Relaxed point defects in LaNb7O12 (P21/c)

Each is one defect in a periodic cell, named by the atoms that it adds and removes. Nearby atoms may have rearranged, and its site needn't be the most stable one. Unless it was free, the lattice is the bulk crystal's, which may come from another functional.

One interstitial Au atom (AuLa4Nb28O48, charge +3, atomic moments summing to 1.9 μB), loosely relaxed in r2SCAN:
81
Lattice="0 9.2244 0 -2.5681 0 10.0177 10.7969 0 0.0052" pbc="T T T"
O 0.082 0.033 0.064
O 4.513 2.334 0.157
Nb 9.108 3.553 0.343
Nb 4.361 5.815 0.298
O 8.931 7.139 0.414
La 3.778 0.049 0.465
O 7.625 2.143 0.76
Nb 7.46 5.714 0.916
Au 1.62 3.906 1.04
Nb 0.828 1.4 1.347
O 1.214 7.013 1.255
O 5.916 0.043 1.408
O 5.742 4.578 1.401
Nb 10.263 7.935 1.599
O 10.21 2.445 1.889
Nb 4.06 3.458 1.902
O 4.052 7.098 1.881
O 2.725 1.722 2.109
O 8.766 4.64 2.137
O 8.731 9.174 2.091
Nb 2.546 5.845 2.413
Nb 7.154 1.198 2.659
O 6.975 6.737 2.813
O 0.79 9.179 2.82
O 5.56 2.537 3.089
O 9.965 6.978 3.221
Nb 5.531 8.144 3.157
O 0.835 4.735 3.263
Nb -0.848 3.828 3.523
O 3.731 4.606 3.6
O 3.795 9.205 3.661
O 8.38 2.466 3.785
Nb 8.186 8.092 3.855
Nb 2.075 1.097 4.121
O 2.072 6.81 4.19
O 0.471 2.464 4.495
La 6.141 4.807 4.519
Nb 0.48 8.061 4.629
Nb 5.193 1.293 4.674
O 5.021 6.918 4.811
O -1.232 0.027 4.988
O 9.328 4.685 5.035
O 3.292 2.378 5.196
Nb 7.859 1.259 5.357
Nb 3.164 8.026 5.36
La 2.193 4.51 5.542
O 7.767 6.839 5.474
O 6.317 2.57 5.789
Nb 6.261 8.195 5.929
Nb 0.12 1.21 6.139
O -0.059 6.82 6.183
O 4.552 0.091 6.402
O 4.512 4.633 6.434
Nb 9.075 5.794 6.686
O -1.656 2.283 6.827
Nb 2.806 1.166 6.858
O 2.695 6.728 6.864
O 7.448 0.077 7.147
O 7.335 4.781 7.055
O 1.307 2.565 7.219
Nb 1.2 8.119 7.31
Nb 5.788 3.509 7.666
O -0.418 0.042 7.82
O -0.566 4.655 7.835
O 5.551 7.217 7.795
O 4.285 2.138 8.136
Nb 4.127 5.747 8.147
O 8.629 7.008 8.188
Nb 8.675 1.082 8.262
O 2.523 0.006 8.549
O 2.388 4.612 8.591
O 7.131 2.276 8.806
Nb 6.794 5.875 8.766
Nb 0.681 3.548 9.008
O 0.698 7.163 9.198
La 4.835 9.129 9.418
Nb -0.886 5.968 9.513
O -0.723 1.882 9.572
Nb 3.869 3.379 9.694
O 3.625 6.969 9.82
O 8.113 4.868 9.949

One interstitial Au atom (AuLa4Nb28O48, charge +1), loosely relaxed in r2SCAN:
81
Lattice="0 9.2244 0 -2.5681 0 10.0177 10.7969 0 0.0052" pbc="T T T"
O 4.543 2.285 0.191
Nb 9.085 3.444 0.335
Nb 4.372 5.872 0.351
O 9.075 7.087 0.415
La 3.428 0.14 0.506
O 7.563 2.111 0.741
Nb 7.561 5.722 0.882
Nb 1.351 3.404 1.067
O 1.129 6.989 1.126
O 5.796 0.038 1.393
O 5.816 4.608 1.371
Nb -0.398 8.227 1.566
O -0.44 2.347 1.775
Nb 4.039 3.488 1.827
O 3.907 7.206 1.826
O 8.652 9.184 1.989
O 2.554 2.025 2.066
O 8.683 4.521 2.158
Nb 2.377 5.762 2.266
Nb 7.062 1.164 2.623
O 0.682 4.652 2.71
O 6.996 6.757 2.77
O 0.82 9.212 2.803
O 5.548 2.518 3.091
O 9.971 7.089 3.136
Nb 5.503 8.167 3.116
Nb -0.72 3.493 3.312
O 2.985 4.118 3.53
O 3.766 0.023 3.616
O 8.319 2.451 3.739
Nb 8.193 8.111 3.783
Nb 2.042 1.109 4.062
La 7.123 4.544 4.213
Au 4.331 5.337 4.234
O 1.954 6.753 4.158
O 0.53 2.529 4.554
Nb 0.469 8.082 4.571
Nb 5.184 1.287 4.686
O -1.232 0.061 4.939
O 9.415 4.596 4.924
O 5.097 7.018 4.857
O 3.269 2.322 5.264
Nb 3.1 8.026 5.319
Nb 7.859 1.214 5.368
O 7.856 6.821 5.413
O 6.353 2.582 5.743
La 1.951 4.407 5.836
Nb 6.341 8.208 5.943
O -0.057 6.808 6.145
Nb 0.11 1.162 6.174
O 4.555 0.023 6.395
O 4.334 4.546 6.542
Nb -1.641 5.714 6.615
O -1.67 2.226 6.808
Nb 2.802 1.094 6.863
O 2.698 6.736 6.861
O 7.386 4.724 7.013
O 7.539 0.056 7.144
O 1.316 2.503 7.223
Nb 1.188 8.1 7.321
Nb 5.765 3.522 7.615
O -0.409 4.668 7.768
O 5.664 7.164 7.791
O -0.405 0.078 7.902
O 4.257 2.123 8.126
O 8.684 6.827 8.138
Nb 4.187 5.772 8.157
Nb -2.146 1.116 8.384
O 2.437 4.671 8.615
O 2.443 9.209 8.593
O 7.021 2.206 8.743
Nb 6.864 5.8 8.797
Nb 0.74 3.548 9.086
O 0.691 7.119 9.189
O -0.768 2.178 9.467
La 4.765 9.112 9.47
Nb -0.836 5.801 9.57
Nb 3.862 3.397 9.672
O 3.694 6.978 9.836
O 8.243 4.592 9.914
O -2.472 0.04 9.993

One interstitial Au atom (AuLa4Nb28O48, charge -1), loosely relaxed in r2SCAN:
81
Lattice="0 9.2244 0 -2.5681 0 10.0177 10.7969 0 0.0052" pbc="T T T"
O -0.004 4.678 0.016
O 4.522 2.257 0.192
Nb 4.41 5.796 0.315
Nb 9.097 3.434 0.388
La 3.879 9.162 0.433
O 8.995 6.929 0.526
O 7.596 2.079 0.791
Au 1.201 0.662 0.908
Nb 7.501 5.634 0.94
Nb 1.365 3.545 1.175
O 1.161 6.945 1.255
O 5.795 4.546 1.421
O 5.952 9.193 1.438
Nb 10.325 8.096 1.514
O -0.424 2.463 1.847
Nb 4.048 3.484 1.862
O 4.056 7.074 1.876
O 8.675 9.131 2.119
O 8.732 4.547 2.19
O 2.519 2.249 2.333
Nb 2.492 5.765 2.345
Nb 7.105 1.13 2.699
O 6.953 6.682 2.83
O 0.882 4.577 2.973
O 0.602 9.202 3.034
O 5.553 2.49 3.12
O 9.958 7.045 3.161
Nb 5.499 8.096 3.178
Nb -0.854 3.573 3.438
O 3.753 4.629 3.592
O 3.727 9.215 3.583
O 8.367 2.409 3.822
Nb 8.172 8.045 3.849
Nb 1.975 1.064 4.127
O 1.971 6.685 4.233
La 6.076 4.74 4.48
O 0.471 2.468 4.596
Nb 5.158 1.229 4.677
Nb 0.439 8.019 4.658
O 4.994 6.85 4.812
O -1.277 4.63 5.021
O -1.284 9.195 5.068
O 3.268 2.351 5.194
Nb 3.114 7.975 5.315
Nb 7.808 1.156 5.408
La 2.205 4.459 5.53
O 7.76 6.745 5.47
O 6.285 2.519 5.792
Nb 6.254 8.132 5.919
Nb 0.096 1.15 6.232
O -0.09 6.804 6.255
O 4.536 0.004 6.393
O 4.529 4.595 6.428
Nb -1.698 5.682 6.639
Nb 2.803 1.102 6.846
O -1.736 2.077 6.897
O 2.723 6.695 6.869
O 7.467 0.022 7.114
O 7.373 4.684 7.078
O 1.324 2.497 7.232
Nb 1.21 8.072 7.323
Nb 5.798 3.471 7.687
O -0.488 4.685 7.845
O 5.652 7.106 7.813
O -0.366 0.068 7.975
O 4.286 2.094 8.127
Nb 4.183 5.702 8.169
O 8.665 6.835 8.193
Nb 8.612 0.932 8.498
O 2.562 9.162 8.522
O 2.456 4.593 8.6
O 7.103 2.266 8.8
Nb 6.859 5.775 8.845
Nb 0.698 3.54 9.089
O 0.739 7.089 9.205
O -0.944 2.446 9.402
La 5.012 9.062 9.447
Nb -0.83 5.828 9.62
Nb 3.876 3.335 9.689
O 7.322 9.014 9.664
O 3.699 6.933 9.832

One interstitial Au atom (AuLa4Nb28O48, charge +2, atomic moments summing to 0.9 μB), loosely relaxed in r2SCAN:
81
Lattice="0 9.2244 0 -2.5681 0 10.0177 10.7969 0 0.0052" pbc="T T T"
O 4.521 2.33 0.167
Nb 9.103 3.559 0.339
Nb 4.363 5.812 0.311
O 8.931 7.142 0.435
La 3.774 0.05 0.481
O 7.625 2.145 0.761
Nb 7.476 5.726 0.922
Au 1.595 3.866 1.065
O 1.222 7.01 1.239
Nb 0.748 1.297 1.293
O 5.907 0.041 1.414
O 5.74 4.576 1.41
Nb 10.318 8.055 1.59
O 10.224 2.441 1.876
Nb 4.042 3.453 1.903
O 4.052 7.091 1.891
O 2.678 1.709 2.092
O 8.771 4.633 2.14
O 8.703 9.19 2.08
Nb 2.532 5.834 2.403
Nb 7.137 1.201 2.663
O 6.969 6.732 2.823
O 0.873 9.16 2.845
O 5.545 2.537 3.091
O -0.827 7.026 3.228
Nb 5.525 8.149 3.17
O 0.838 4.74 3.276
Nb -0.846 3.826 3.527
O 3.729 4.607 3.602
O 3.796 9.214 3.67
O 8.386 2.468 3.772
Nb 8.189 8.095 3.842
Nb 2.077 1.097 4.133
O 2.089 6.811 4.19
O 0.473 2.467 4.491
La 6.135 4.816 4.515
Nb 0.484 8.05 4.634
Nb 5.195 1.295 4.686
O 5.025 6.916 4.821
O -1.227 0.03 4.975
O 9.322 4.681 5.033
O 3.298 2.387 5.209
Nb 7.862 1.26 5.347
Nb 3.167 8.033 5.374
La 2.194 4.512 5.544
O 7.782 6.847 5.473
O 6.324 2.587 5.785
Nb 6.273 8.207 5.927
Nb 0.123 1.201 6.137
O -0.053 6.808 6.186
O 4.561 0.097 6.413
O 4.505 4.645 6.437
Nb 9.076 5.793 6.691
O -1.652 2.289 6.799
Nb 2.806 1.164 6.867
O 2.693 6.724 6.87
O 7.473 0.09 7.122
O 7.326 4.8 7.056
O 1.305 2.566 7.221
Nb 1.202 8.123 7.317
Nb 5.782 3.526 7.668
O -0.425 0.035 7.802
O -0.564 4.647 7.833
O 5.55 7.228 7.798
O 4.28 2.15 8.139
Nb 4.126 5.755 8.158
O 8.651 6.984 8.196
Nb -2.116 1.109 8.265
O 2.525 0.007 8.562
O 2.385 4.612 8.599
O 7.109 2.289 8.783
Nb 6.789 5.892 8.788
Nb 0.675 3.539 9.02
O 0.702 7.152 9.202
La 4.852 9.116 9.437
Nb -0.869 5.931 9.536
O -0.702 1.86 9.56
Nb 3.869 3.387 9.7
O 3.625 6.975 9.831
O 8.114 4.859 9.93
O 8.244 9.182 9.93

One interstitial Au atom (AuLa4Nb28O48, charge +4, atomic moments summing to 0.9 μB), loosely relaxed in r2SCAN:
81
Lattice="0 9.2244 0 -2.5681 0 10.0177 10.7969 0 0.0052" pbc="T T T"
O 0.08 0.065 0.088
O 4.537 2.307 0.153
Nb 9.105 3.543 0.332
Nb 4.37 5.812 0.301
O 8.939 7.134 0.404
La 3.771 0.044 0.466
O 7.625 2.138 0.758
Nb 7.467 5.702 0.91
Au 1.602 3.937 1.089
O 1.227 7.08 1.258
O 5.924 0.037 1.401
Nb 0.863 1.407 1.356
O 5.748 4.577 1.402
Nb 10.238 7.939 1.605
O 10.21 2.431 1.883
Nb 4.073 3.434 1.867
O 4.072 7.108 1.882
O 2.741 1.721 2.11
O 8.774 4.639 2.138
O 8.73 9.175 2.096
Nb 2.547 5.895 2.406
Nb 7.15 1.195 2.655
O 6.984 6.738 2.809
O 0.764 9.204 2.827
O 5.554 2.536 3.08
O 0.83 4.732 3.221
O 9.97 6.976 3.222
Nb 5.541 8.148 3.158
Nb -0.851 3.81 3.515
O 3.675 4.576 3.551
O 3.796 9.203 3.66
O 8.376 2.466 3.782
Nb 8.189 8.093 3.857
Nb 2.079 1.108 4.12
O 2.064 6.813 4.189
O 0.473 2.47 4.5
La 6.131 4.806 4.514
Nb 0.478 8.08 4.626
Nb 5.195 1.288 4.674
O 5.015 6.915 4.803
O -1.237 0.031 4.998
O 9.355 4.676 5.042
O 3.296 2.377 5.202
Nb 7.853 1.261 5.36
Nb 3.158 8.029 5.361
La 2.176 4.5 5.537
O 7.773 6.838 5.482
O 6.314 2.574 5.786
Nb 6.256 8.196 5.924
Nb 0.117 1.215 6.147
O -0.056 6.814 6.178
O 4.551 0.09 6.4
O 4.502 4.629 6.423
Nb 9.075 5.797 6.67
O -1.662 2.284 6.826
Nb 2.802 1.166 6.86
O 2.697 6.729 6.864
O 7.335 4.78 7.043
O 7.449 0.066 7.149
O 1.3 2.559 7.248
Nb 1.2 8.119 7.306
Nb 5.784 3.515 7.663
O -0.413 0.046 7.836
O 5.556 7.2 7.786
O -0.597 4.679 7.893
O 4.288 2.134 8.132
Nb 4.131 5.739 8.141
O 8.648 6.982 8.19
Nb 8.673 1.079 8.255
O 2.529 9.221 8.547
O 2.375 4.606 8.603
O 7.131 2.277 8.801
Nb 6.802 5.862 8.759
Nb 0.659 3.524 9.047
O 0.71 7.15 9.188
La 4.844 9.125 9.405
O -0.737 1.907 9.571
Nb -0.878 6.002 9.559
Nb 3.875 3.375 9.689
O 3.623 6.957 9.817
O 8.13 4.854 9.946
